Relaxed structures from a DFT study of interstitial H in amorphous InGaZnO4 of low density (5.24 g/cm³)

They can include metastable forms and reference structures, such as a clean host or a free molecule. Learned potentials proposed many of the starting structures, and made any amorphous part.

A periodic cell (Ga24HIn24O96Zn24, charge +1), relaxed in r2SCAN:
169
Lattice="13.4954 0 0 0 13.4954 0 0 0 13.4954" pbc="T T T"
O 10.003 9.528 0.03
Zn 11.765 1.7 0.102
O 9.795 1.532 0.207
O 4.541 0.995 0.286
In 8.923 13.155 0.317
Ga 6.004 7.761 0.368
O 4.863 10.986 0.389
O 2.037 12.601 0.384
O 12.823 10.397 0.608
O 13 0.202 0.657
Ga 0.729 5.932 0.716
O 2.524 6.244 0.668
O 2.045 9.563 0.7
Zn 8.538 2.803 0.821
O 6.089 5.952 0.798
O 0.628 4.102 0.979
In 5.733 12.771 0.95
Ga 11.085 10.511 1.082
Zn 2.163 2.905 1.2
Zn 8.944 8.301 1.194
Zn 3.061 11.091 1.206
O 10.566 12.247 1.157
O 4.579 7.97 1.559
Zn 0.404 9.128 1.554
O 3.801 3.656 1.653
In 4.218 5.668 1.807
O 7.671 12.293 1.758
Zn 1.1 0.026 1.872
O 13.443 7.133 1.861
H 5.824 10.52 1.959
O 11.877 2.084 2.12
O 10.268 7.49 2.314
In 11.676 13.475 2.391
In 4.463 1.895 2.54
Zn 13.131 3.489 2.454
Zn 11.702 6.363 2.646
O 2.134 1.465 2.661
O 8.823 3.197 2.654
O 5.06 13.433 2.826
O 8.521 9.354 2.934
O 6.05 10.505 2.918
O 11.515 4.502 2.997
O 11.249 10.204 2.955
O 6.039 3.12 3.123
Ga 7.93 11.052 3.084
Zn 4.43 8.972 3.169
O 13.338 12.541 3.217
Ga 10.493 2.706 3.26
O 3.37 10.735 3.261
O 10.119 0.791 3.497
O 0.425 9.543 3.531
Ga 10.152 8.825 3.568
O 4.276 5.755 3.839
Zn 0.636 7.487 3.841
Ga 12.751 10.905 3.846
Ga 7.609 2.841 3.991
O 2.429 7.922 4.201
In 4.851 11.914 4.183
O 0.383 3.529 4.27
O 8.929 11.802 4.444
O 12.609 6.565 4.542
Zn 2.113 9.855 4.506
In 1.831 2.195 4.619
Ga 8.946 0.129 4.728
O 3.895 2.511 4.723
In 5.182 4.212 4.799
In 12.144 4.425 5.043
O 5.033 8.527 4.97
O 7.65 1.345 5.061
O 10.523 3.087 5.086
O 10.395 8.397 5.307
O 7.19 4.013 5.42
In 3.736 6.957 5.486
O 6.357 11.12 5.508
O 12.245 11.104 5.598
Zn 10.406 11.612 5.88
Ga 6.261 9.344 5.983
O 4.353 12.916 5.982
Zn 4.244 1.354 6.241
O 2.104 1.032 6.325
O 2.113 10.645 6.297
In 11.95 7.313 6.397
O 9.889 13.47 6.367
O 4.631 5.347 6.527
Zn 10.487 1.867 6.61
O 7.626 8.365 6.738
Ga 9.383 8.82 6.783
Zn 2.533 12.559 6.846
O 12.049 5.262 6.949
O 0.033 8.509 6.944
O 12.286 2.271 7.113
In 7.316 2.965 7.167
In 0.069 10.667 7.181
O 2.956 7.748 7.279
O 9.641 10.544 7.328
In 5.742 11.93 7.374
O 5.418 2.068 7.572
In 0.575 1.334 7.745
O 5.541 9.724 7.728
O 1.025 3.475 7.839
In 3.445 9.734 7.821
Ga 12.729 3.89 7.946
O 10.572 7.903 7.874
O 0.825 12.63 7.889
O 8.949 2.041 7.999
Zn 8.805 13.487 8.039
Ga 1.303 7.811 8.069
Ga 5.106 5.317 8.291
O 3.794 11.821 8.385
Zn 6.837 8.029 8.521
O 6.948 13.111 8.473
O 6.819 4.566 8.569
O 12.346 10.928 8.848
Ga 10.524 10.809 8.949
Zn 1.863 4.654 9.049
O 1.687 9.432 8.998
O 0.81 6.369 9.057
O 5.393 6.961 9.137
O 3.786 4.532 9.281
O 9.939 12.509 9.287
In 5.631 1.151 9.401
O 8.399 7.169 9.467
O 13.36 1.068 9.676
O 12.185 3.82 9.693
Ga 10.133 7.82 9.66
Ga 7.828 5.438 9.906
In 0.093 12.453 9.92
Zn 8.91 2.417 10.021
O 9.892 9.567 10.232
Ga 3.672 12.107 10.229
O 9.217 4.318 10.262
Zn 10.909 5.044 10.364
Ga 12.151 2.133 10.517
O 11.462 6.851 10.525
O 7.194 1.743 10.593
O 10.455 1.433 10.675
O 5.192 13.037 10.718
O 2.277 13.176 10.719
In 0.084 6.79 10.945
Ga 1.868 9.709 10.853
O 3.609 10.389 10.94
Ga 3.61 3.846 11.019
O 1.778 4.156 11.003
Zn 5.203 6.667 11.016
Ga 10.447 13.096 10.951
O 4.314 2.128 11.068
Zn 7.063 12.468 11.197
O 6.877 10.545 11.276
O 0.672 10.968 11.299
O 7.005 5.869 11.485
O 12.146 12.723 11.497
O 1.628 8.055 11.622
O 9.107 12.203 11.904
In 8.698 9.984 12.012
O 4.572 4.997 12.068
Zn 5.209 10.132 12.121
O 12.521 2.773 12.207
O 4.877 8.098 12.336
In 5.996 1.758 12.355
Ga 0.635 3.659 12.4
In 2.887 0.633 12.456
O 13.471 5.57 12.549
Ga 6.285 4.868 12.833
O 7.002 0.028 12.941
O 1.767 2.248 12.963
In 0.04 11.995 13.015
O 7.008 3.28 13.321
In 3.014 8.046 13.326
O 7.535 8.582 13.477

A periodic cell (Ga24HIn24O96Zn24, charge +1), relaxed in HSE06:
169
Lattice="13.4954 0 0 0 13.4954 0 0 0 13.4954" pbc="T T T"
O 10.002 9.524 0.028
Zn 11.761 1.715 0.096
O 4.543 0.982 0.247
O 9.789 1.528 0.216
In 8.93 13.157 0.316
Ga 6.007 7.739 0.369
O 4.881 11.012 0.41
O 2.014 12.593 0.397
O 12.98 0.192 0.647
O 12.812 10.398 0.584
Ga 0.746 5.921 0.714
O 2.537 6.247 0.694
O 2.064 9.55 0.718
Zn 8.536 2.815 0.818
O 6.066 5.932 0.796
In 5.739 12.8 0.949
O 0.639 4.098 0.98
Ga 11.082 10.506 1.081
Zn 2.176 2.9 1.203
Zn 8.945 8.284 1.184
Zn 3.067 11.089 1.205
O 10.544 12.233 1.187
Zn 0.402 9.139 1.539
O 4.601 7.964 1.571
O 3.812 3.648 1.662
In 4.222 5.66 1.829
O 13.443 7.124 1.843
O 7.67 12.325 1.758
Zn 1.082 0.027 1.878
H 5.82 10.571 1.943
O 11.876 2.085 2.113
O 10.237 7.462 2.331
In 11.666 13.481 2.377
Zn 13.136 3.483 2.457
In 4.463 1.917 2.582
Zn 11.698 6.363 2.626
O 2.121 1.47 2.68
O 8.823 3.193 2.659
O 5.045 13.455 2.814
O 8.527 9.37 2.91
O 11.259 10.164 2.943
O 6.059 10.538 2.896
O 11.523 4.502 2.985
O 6.033 3.139 3.15
Ga 7.941 11.066 3.06
Zn 4.521 9.007 3.16
O 13.307 12.537 3.205
Ga 10.497 2.709 3.257
O 3.399 10.734 3.281
O 10.143 0.796 3.505
O 0.431 9.555 3.515
Ga 10.136 8.81 3.565
Zn 0.616 7.493 3.828
Ga 12.743 10.898 3.835
O 4.257 5.739 3.851
Ga 7.608 2.843 3.995
In 4.854 11.944 4.175
O 0.382 3.529 4.279
O 2.392 7.903 4.252
O 8.923 11.805 4.431
O 12.587 6.575 4.543
Zn 2.125 9.839 4.496
In 1.83 2.207 4.627
Ga 8.947 0.129 4.706
O 3.886 2.534 4.74
In 5.187 4.227 4.817
O 7.639 1.323 5.008
In 12.147 4.444 5.022
O 5.068 8.49 4.953
O 10.547 3.098 5.076
O 10.378 8.386 5.305
O 7.187 3.998 5.437
In 3.735 6.965 5.485
O 6.32 11.119 5.498
O 12.239 11.101 5.584
Zn 10.398 11.618 5.876
Ga 6.238 9.35 5.993
O 4.331 12.929 5.968
O 2.083 1.048 6.326
Zn 4.237 1.368 6.258
O 2.081 10.644 6.298
In 11.944 7.309 6.398
O 9.877 13.475 6.351
O 4.651 5.376 6.528
Zn 10.484 1.87 6.594
O 7.617 8.399 6.763
Ga 9.383 8.81 6.784
Zn 2.51 12.562 6.837
O 12.069 5.256 6.929
O 0.001 8.509 6.992
O 12.28 2.249 7.131
In 7.306 3 7.201
In 0.045 10.672 7.166
O 2.941 7.764 7.27
O 9.667 10.527 7.324
In 5.703 11.932 7.353
O 5.423 2.086 7.583
O 5.491 9.75 7.702
In 0.566 1.334 7.752
In 3.413 9.748 7.811
O 1.007 3.468 7.853
Ga 12.714 3.876 7.934
O 10.556 7.872 7.868
O 0.801 12.632 7.884
O 8.935 2.055 7.987
Zn 8.791 13.49 8.019
Ga 1.301 7.816 8.083
Ga 5.104 5.336 8.294
O 3.772 11.828 8.38
O 6.925 13.125 8.391
Zn 6.865 7.996 8.53
O 6.822 4.591 8.583
O 12.339 10.938 8.837
Ga 10.52 10.811 8.95
O 1.706 9.421 9.023
Zn 1.847 4.651 9.063
O 0.825 6.389 9.097
O 5.4 6.97 9.146
O 3.78 4.549 9.265
O 9.907 12.497 9.291
In 5.662 1.14 9.387
O 8.42 7.156 9.49
O 13.367 1.055 9.678
O 12.161 3.803 9.675
Ga 10.149 7.815 9.661
Ga 7.838 5.435 9.932
In 0.083 12.446 9.908
Zn 8.928 2.416 10.02
O 9.901 9.56 10.23
Ga 3.688 12.116 10.225
O 9.223 4.319 10.289
Zn 10.924 5.036 10.395
Ga 12.162 2.126 10.51
O 11.473 6.853 10.54
O 7.218 1.711 10.583
O 10.47 1.421 10.673
O 5.228 13.02 10.675
O 2.311 13.186 10.739
Ga 1.881 9.724 10.869
Ga 10.444 13.088 10.943
O 4.366 2.133 11.028
Ga 3.635 3.83 10.985
O 1.802 4.103 10.999
Zn 5.204 6.667 11.026
In 0.087 6.823 10.965
O 3.614 10.411 10.963
Zn 7.07 12.456 11.226
O 6.896 10.535 11.311
O 0.691 10.997 11.295
O 7.002 5.862 11.499
O 12.14 12.7 11.478
O 1.613 8.084 11.656
O 9.123 12.197 11.921
O 4.576 4.983 12.046
In 8.715 9.975 12.011
Zn 5.213 10.13 12.137
O 12.536 2.774 12.194
In 6.004 1.747 12.331
Ga 0.658 3.641 12.396
O 4.866 8.095 12.354
In 2.873 0.611 12.482
O 0.024 5.566 12.536
Ga 6.271 4.853 12.832
O 7.011 0.035 12.947
O 1.767 2.225 12.979
In 0.024 11.999 13.005
O 7.001 3.268 13.303
In 3.02 8.037 13.348
O 7.541 8.538 13.461

A periodic cell (Ga24HIn24O96Zn24, charge -1), relaxed in r2SCAN:
169
Lattice="13.4954 0 0 0 13.4954 0 0 0 13.4954" pbc="T T T"
Zn 11.771 1.712 0.075
O 4.683 11.086 0.138
O 9.799 1.602 0.16
O 4.505 1.025 0.342
Ga 6.017 7.784 0.261
In 8.967 13.202 0.261
O 12.798 10.361 0.525
O 1.98 12.546 0.471
O 13.05 0.252 0.616
Ga 0.759 5.931 0.685
O 6.065 5.962 0.697
O 2.545 6.3 0.674
O 2.002 9.575 0.658
Zn 8.447 2.796 0.758
O 0.62 4.105 0.948
Ga 11.077 10.545 1.033
O 10.697 12.317 0.96
Zn 8.936 8.335 1.147
In 5.867 12.476 1.099
Zn 2.17 2.927 1.18
Zn 3.066 11.055 1.255
O 4.664 8.037 1.523
Zn 0.363 9.101 1.496
O 3.762 3.714 1.719
O 7.894 12.224 1.728
In 4.244 5.716 1.791
O 13.427 7.1 1.822
Zn 1.087 0.01 1.93
O 11.867 2.073 2.103
O 10.314 7.531 2.231
In 11.685 13.466 2.348
In 4.503 1.886 2.444
Zn 13.111 3.492 2.417
O 2.131 1.483 2.628
O 8.786 3.139 2.602
Zn 11.687 6.339 2.599
O 5.124 13.455 2.807
O 8.481 9.269 2.928
O 11.191 10.274 2.908
O 6.078 10.772 2.885
O 11.469 4.481 2.95
Zn 4.865 9.221 3.038
O 6.031 3.171 3.059
Ga 7.905 10.988 3.077
Ga 10.455 2.662 3.217
O 3.436 10.731 3.21
O 13.318 12.524 3.189
O 0.353 9.502 3.439
O 10.118 0.738 3.464
Ga 10.161 8.833 3.52
O 4.373 5.833 3.804
Zn 0.576 7.491 3.838
Ga 12.742 10.892 3.844
Ga 7.565 2.781 3.947
O 0.363 3.527 4.231
In 4.908 11.946 4.21
O 2.317 7.912 4.314
Zn 2.126 9.864 4.381
O 8.896 11.739 4.443
O 12.566 6.516 4.504
In 1.859 2.231 4.58
Ga 8.898 0.073 4.658
O 3.914 2.539 4.73
In 5.184 4.232 4.76
O 7.555 1.233 4.9
O 5.148 8.619 4.937
O 10.501 3.039 5.047
In 12.106 4.394 4.996
O 10.443 8.386 5.255
O 7.189 3.951 5.393
In 3.819 7.075 5.405
O 12.123 11.106 5.548
O 6.325 11.142 5.68
O 1.682 10.985 5.852
Zn 10.314 11.598 5.857
O 4.298 12.942 5.926
Ga 6.345 9.362 6.076
O 2.064 1.061 6.269
Zn 4.234 1.357 6.267
O 9.782 13.467 6.344
In 11.975 7.284 6.369
O 4.708 5.446 6.465
Zn 10.432 1.834 6.598
O 7.693 8.233 6.653
Ga 9.413 8.775 6.728
Zn 2.506 12.52 6.714
O 12.003 5.223 6.908
O 0.042 8.521 6.853
O 12.243 2.223 7.117
In 0.043 10.729 7.07
In 7.246 3.06 7.228
O 3.052 7.632 7.314
O 9.631 10.491 7.316
H 3.741 10.734 7.447
In 5.53 11.89 7.471
O 5.423 2.114 7.574
In 0.584 1.313 7.721
O 0.998 3.476 7.784
O 10.588 7.856 7.845
Ga 12.697 3.856 7.904
Ga 1.339 7.841 7.934
O 0.898 12.644 7.945
O 8.872 2.048 7.984
O 5.938 9.661 7.985
Zn 8.681 13.444 8.007
Ga 5.063 5.512 8.24
O 6.775 4.748 8.541
In 3.933 9.185 8.47
Zn 7.022 8.132 8.617
O 4.02 12.984 8.581
O 6.905 12.977 8.559
O 12.373 10.917 8.788
Zn 1.851 4.697 8.939
O 0.788 6.396 8.941
Ga 10.549 10.82 8.897
O 1.773 9.338 8.957
O 5.272 7.217 9.118
O 3.764 4.72 9.247
O 9.98 12.53 9.207
In 5.478 1.006 9.351
O 8.452 7.175 9.53
Ga 10.204 7.837 9.645
O 13.365 1.08 9.658
O 12.163 3.826 9.656
Ga 7.835 5.446 9.917
In 0.123 12.449 9.913
Zn 8.831 2.324 10.028
O 9.935 9.581 10.202
O 9.173 4.263 10.255
Zn 10.87 5.024 10.329
Ga 3.651 12.301 10.257
Ga 12.154 2.142 10.485
O 11.491 6.814 10.502
O 3.674 10.394 10.532
O 7.204 1.411 10.579
O 10.459 1.443 10.648
Ga 1.859 9.701 10.77
O 4.401 2.222 10.927
Ga 3.591 3.862 10.927
O 1.751 4.152 10.89
In 0.164 6.759 10.866
O 2.165 13.112 10.934
Ga 10.474 13.1 10.883
Zn 5.113 6.671 10.986
Zn 7.115 12.619 11.101
O 5.111 13.086 11.091
O 6.903 10.644 11.192
O 0.654 10.906 11.282
O 6.9 5.849 11.422
O 12.162 12.707 11.456
O 1.715 8.039 11.563
O 9.123 12.253 11.839
O 4.47 5.037 12.036
In 8.691 10.048 11.956
Zn 5.21 10.262 11.98
O 12.545 2.781 12.174
In 5.912 1.586 12.324
Ga 0.669 3.653 12.34
O 4.865 8.176 12.254
O 0.045 5.576 12.497
In 2.862 0.534 12.645
Ga 6.185 4.815 12.767
O 1.865 2.312 12.905
In 0.038 11.994 13.003
O 6.997 13.478 13.08
O 6.937 3.225 13.191
In 3.048 8.101 13.328
O 7.574 8.541 13.355
O 9.965 9.586 13.491

A periodic cell (Ga24HIn24O96Zn24, charge -1), relaxed in HSE06:
169
Lattice="13.4954 0 0 0 13.4954 0 0 0 13.4954" pbc="T T T"
O 9.963 9.58 0.003
Zn 11.776 1.729 0.07
O 4.693 11.107 0.15
O 9.8 1.596 0.169
O 4.481 1.063 0.322
Ga 6.018 7.771 0.261
In 8.982 13.203 0.28
O 12.786 10.36 0.503
O 1.953 12.533 0.486
O 13.034 0.245 0.615
Zn 8.446 2.803 0.744
Ga 0.778 5.922 0.673
O 6.043 5.947 0.685
O 2.56 6.302 0.687
O 2.023 9.557 0.673
O 0.619 4.11 0.952
Ga 11.075 10.537 1.041
O 10.693 12.305 0.996
Zn 8.933 8.319 1.147
In 5.898 12.453 1.115
Zn 2.168 2.932 1.187
Zn 3.072 11.051 1.256
O 4.681 8.035 1.528
Zn 0.363 9.11 1.476
O 3.751 3.717 1.748
O 7.913 12.173 1.703
In 4.25 5.709 1.801
O 13.434 7.094 1.797
Zn 1.07 0.005 1.944
O 11.864 2.078 2.1
O 10.29 7.498 2.243
In 11.683 13.479 2.345
In 4.506 1.885 2.419
Zn 13.111 3.492 2.422
O 2.121 1.482 2.64
O 8.781 3.138 2.598
Zn 11.696 6.339 2.578
O 5.11 13.453 2.78
O 11.471 4.484 2.944
O 8.481 9.257 2.935
O 11.196 10.227 2.903
O 6.087 10.787 2.899
Zn 4.885 9.225 3.045
O 6.014 3.159 3.066
Ga 7.915 10.974 3.08
Ga 10.452 2.669 3.212
O 3.448 10.733 3.224
O 13.288 12.516 3.187
O 0.356 9.508 3.421
O 10.128 0.745 3.462
Ga 10.15 8.802 3.524
O 4.373 5.831 3.806
Zn 0.575 7.495 3.813
Ga 12.731 10.879 3.838
Ga 7.555 2.775 3.936
O 0.363 3.53 4.238
In 4.903 11.964 4.201
O 2.302 7.902 4.35
Zn 2.124 9.858 4.376
O 8.894 11.742 4.439
O 12.565 6.527 4.503
Ga 8.906 0.074 4.645
In 1.866 2.249 4.576
O 7.55 1.213 4.849
O 3.902 2.56 4.757
In 5.177 4.233 4.757
O 5.156 8.6 4.939
O 10.523 3.048 5.036
In 12.11 4.409 4.977
O 10.434 8.365 5.26
O 7.172 3.93 5.39
In 3.82 7.075 5.406
O 12.113 11.092 5.538
O 6.284 11.141 5.677
O 1.645 10.973 5.849
Zn 10.305 11.598 5.862
O 4.265 12.952 5.906
Ga 6.326 9.368 6.083
O 2.025 1.072 6.253
Zn 4.231 1.368 6.282
O 9.783 13.473 6.33
In 11.976 7.28 6.368
O 4.717 5.459 6.455
Zn 10.428 1.844 6.587
Zn 2.451 12.54 6.649
O 7.69 8.261 6.661
Ga 9.418 8.761 6.736
O 12.019 5.221 6.886
O 0.019 8.516 6.905
O 12.233 2.211 7.133
In 0.015 10.732 7.064
In 7.239 3.079 7.234
O 3.047 7.655 7.309
O 9.66 10.471 7.32
H 3.72 10.767 7.439
In 5.498 11.908 7.448
O 5.438 2.117 7.581
In 0.571 1.32 7.719
O 0.978 3.474 7.79
O 10.584 7.831 7.847
Ga 12.681 3.849 7.893
O 0.877 12.653 7.936
O 8.86 2.065 7.974
Ga 1.342 7.84 7.954
O 5.904 9.659 7.977
Zn 8.683 13.45 7.994
Ga 5.063 5.512 8.23
In 3.905 9.222 8.441
O 6.78 4.754 8.538
O 6.892 12.999 8.466
Zn 7.001 8.115 8.6
O 4.046 13 8.599
O 12.371 10.932 8.786
Ga 10.55 10.818 8.907
Zn 1.831 4.688 8.958
O 0.801 6.413 8.986
O 1.794 9.322 8.987
O 5.28 7.197 9.115
O 3.758 4.715 9.212
O 9.957 12.516 9.223
In 5.526 0.99 9.342
O 8.454 7.174 9.526
O 12.141 3.818 9.64
Ga 10.201 7.833 9.647
O 13.372 1.078 9.655
Ga 7.838 5.45 9.918
In 0.129 12.457 9.906
Zn 8.842 2.321 10.029
O 9.943 9.575 10.21
O 9.169 4.267 10.268
Ga 3.675 12.331 10.272
Zn 10.874 5.016 10.355
Ga 12.162 2.142 10.475
O 11.487 6.821 10.521
O 3.678 10.421 10.543
O 7.245 1.343 10.592
O 10.475 1.436 10.644
Ga 1.875 9.725 10.788
O 4.492 2.25 10.877
Ga 3.631 3.853 10.881
O 1.789 4.08 10.879
In 0.148 6.81 10.885
Ga 10.474 13.1 10.884
Zn 5.129 6.681 10.987
O 2.194 13.132 10.954
O 5.144 13.093 11.1
O 6.927 10.666 11.243
Zn 7.139 12.641 11.172
O 0.675 10.943 11.279
O 6.911 5.851 11.425
O 12.165 12.701 11.441
O 1.685 8.078 11.598
O 9.148 12.257 11.873
O 4.482 5.033 12.003
In 8.708 10.048 11.968
Zn 5.213 10.274 11.986
O 12.555 2.789 12.159
In 5.907 1.575 12.316
Ga 0.692 3.635 12.323
O 4.858 8.178 12.265
O 0.104 5.57 12.471
In 2.831 0.515 12.689
Ga 6.183 4.809 12.752
O 1.84 2.285 12.932
In 0.014 12 12.999
O 7.005 0.017 13.137
O 6.932 3.22 13.17
In 3.057 8.092 13.34
O 7.576 8.514 13.352

A periodic cell (Ga24HIn24O96Zn24, charge -1), relaxed in r2SCAN:
169
Lattice="13.4954 0 0 0 13.4954 0 0 0 13.4954" pbc="T T T"
Zn 11.788 1.689 0.082
O 9.814 1.602 0.178
Ga 6.009 7.816 0.242
O 4.713 11.074 0.2
In 8.969 13.212 0.32
O 4.461 1.091 0.38
O 1.996 12.526 0.487
O 13.068 0.23 0.62
O 2.553 6.321 0.633
O 12.829 10.371 0.557
Zn 8.439 2.793 0.733
Ga 0.769 5.948 0.695
O 6.06 5.992 0.684
O 2.022 9.536 0.655
O 0.61 4.128 0.965
Ga 11.094 10.54 1.019
O 10.697 12.307 1
Zn 8.953 8.323 1.122
In 5.88 12.463 1.149
Zn 2.195 2.993 1.196
Zn 3.077 11.02 1.26
O 4.666 8.068 1.511
Zn 0.39 9.089 1.511
In 4.245 5.793 1.804
O 13.433 7.104 1.841
O 7.897 12.213 1.772
O 3.703 3.794 1.915
Zn 1.098 13.492 1.936
O 11.885 2.052 2.119
O 10.322 7.505 2.21
Zn 13.101 3.499 2.421
In 11.71 13.451 2.364
In 4.472 1.878 2.461
O 2.126 1.487 2.619
O 8.787 3.108 2.587
Zn 11.691 6.315 2.606
O 5.122 13.445 2.842
O 8.498 9.254 2.912
O 11.213 10.246 2.901
O 11.447 4.46 2.962
O 6.096 10.742 2.955
O 6.044 3.102 3.056
Zn 4.866 9.202 3.061
Ga 7.927 10.967 3.107
Ga 10.452 2.637 3.209
O 3.431 10.726 3.241
O 13.341 12.508 3.217
O 10.115 0.712 3.463
Ga 10.172 8.806 3.496
O 0.39 9.495 3.476
O 4.582 5.937 3.799
Zn 0.598 7.442 3.847
Ga 12.742 10.867 3.832
Ga 7.587 2.771 3.946
O 0.347 3.54 4.239
In 4.915 11.929 4.241
O 2.362 7.843 4.255
Zn 2.15 9.801 4.37
O 12.573 6.482 4.498
O 8.925 11.718 4.47
In 1.853 2.257 4.559
Ga 8.926 0.054 4.695
O 3.904 2.539 4.727
In 5.195 4.226 4.715
O 7.629 1.272 5.003
O 10.464 3.012 5.043
In 12.075 4.358 5.015
O 5.077 8.702 5.043
O 10.484 8.402 5.233
O 7.191 3.944 5.377
In 3.847 7.04 5.431
O 12.205 11.098 5.566
O 6.338 11.158 5.747
Zn 10.384 11.589 5.872
O 4.241 12.946 5.922
Ga 6.391 9.378 6.101
O 1.911 10.768 6.098
O 2.009 1.08 6.255
Zn 4.223 1.37 6.258
In 11.974 7.266 6.352
O 9.825 13.431 6.367
O 4.658 5.358 6.46
O 7.743 8.186 6.507
Zn 10.421 1.817 6.613
Ga 9.441 8.798 6.694
O 0.043 8.488 6.825
Zn 2.462 12.648 6.769
O 11.957 5.223 6.914
O 12.224 2.267 7.081
In 7.28 2.882 7.126
O 3.002 7.807 7.216
In 0.029 10.659 7.153
O 9.606 10.507 7.299
In 3.361 9.891 7.509
In 5.453 11.918 7.506
O 5.394 2.107 7.565
In 0.528 1.335 7.704
O 0.965 3.483 7.783
O 10.635 7.933 7.833
Ga 12.669 3.879 7.924
O 0.828 12.631 7.903
O 8.899 1.972 8.003
Ga 1.336 7.844 7.957
Zn 8.667 13.393 8.014
O 6.359 9.608 8.132
Ga 5.149 5.299 8.216
Zn 7.161 7.798 8.438
O 6.842 4.494 8.542
O 6.834 13.057 8.473
O 3.902 13.037 8.602
H 5.56 9.526 8.67
O 1.594 9.523 8.817
O 12.289 10.945 8.803
Zn 1.869 4.676 8.919
O 0.821 6.393 8.934
Ga 10.472 10.785 8.921
O 5.54 6.928 9.035
O 3.768 4.624 9.201
O 9.88 12.476 9.277
In 5.446 1.035 9.373
O 8.593 6.941 9.415
O 13.3 1.065 9.621
Ga 10.232 7.787 9.627
O 12.151 3.82 9.674
Ga 7.846 5.295 9.909
In 0.061 12.451 9.911
Zn 8.815 2.252 10.046
O 9.866 9.516 10.2
Ga 3.566 12.377 10.309
O 9.191 4.153 10.355
Zn 10.843 5 10.382
Ga 12.132 2.135 10.501
O 11.524 6.779 10.486
O 7.205 1.312 10.624
O 10.456 1.407 10.673
Ga 1.883 9.753 10.661
O 3.585 10.541 10.686
O 4.431 2.276 10.937
Ga 3.597 3.903 10.93
O 1.75 4.2 10.893
In 0.182 6.747 10.858
Zn 5.222 6.714 10.912
Ga 10.449 13.073 10.925
O 2.07 13.201 10.975
O 5.048 13.15 11.124
O 0.622 10.898 11.24
Zn 7.101 12.69 11.196
O 6.869 10.738 11.263
O 6.982 5.833 11.42
O 1.731 8.076 11.442
O 12.144 12.707 11.486
O 9.117 12.25 11.918
O 4.499 5.095 11.995
In 8.653 10.053 11.971
Zn 5.143 10.325 11.965
O 12.566 2.766 12.182
O 4.888 8.184 12.211
Ga 0.67 3.679 12.342
In 5.88 1.606 12.359
O 0.044 5.596 12.51
In 2.827 0.562 12.69
Ga 6.199 4.849 12.754
O 1.904 2.385 12.921
In 0.073 11.977 12.983
O 6.983 0.035 13.166
O 6.918 3.244 13.197
In 3.038 8.1 13.213
O 7.584 8.546 13.339
O 9.981 9.584 13.477
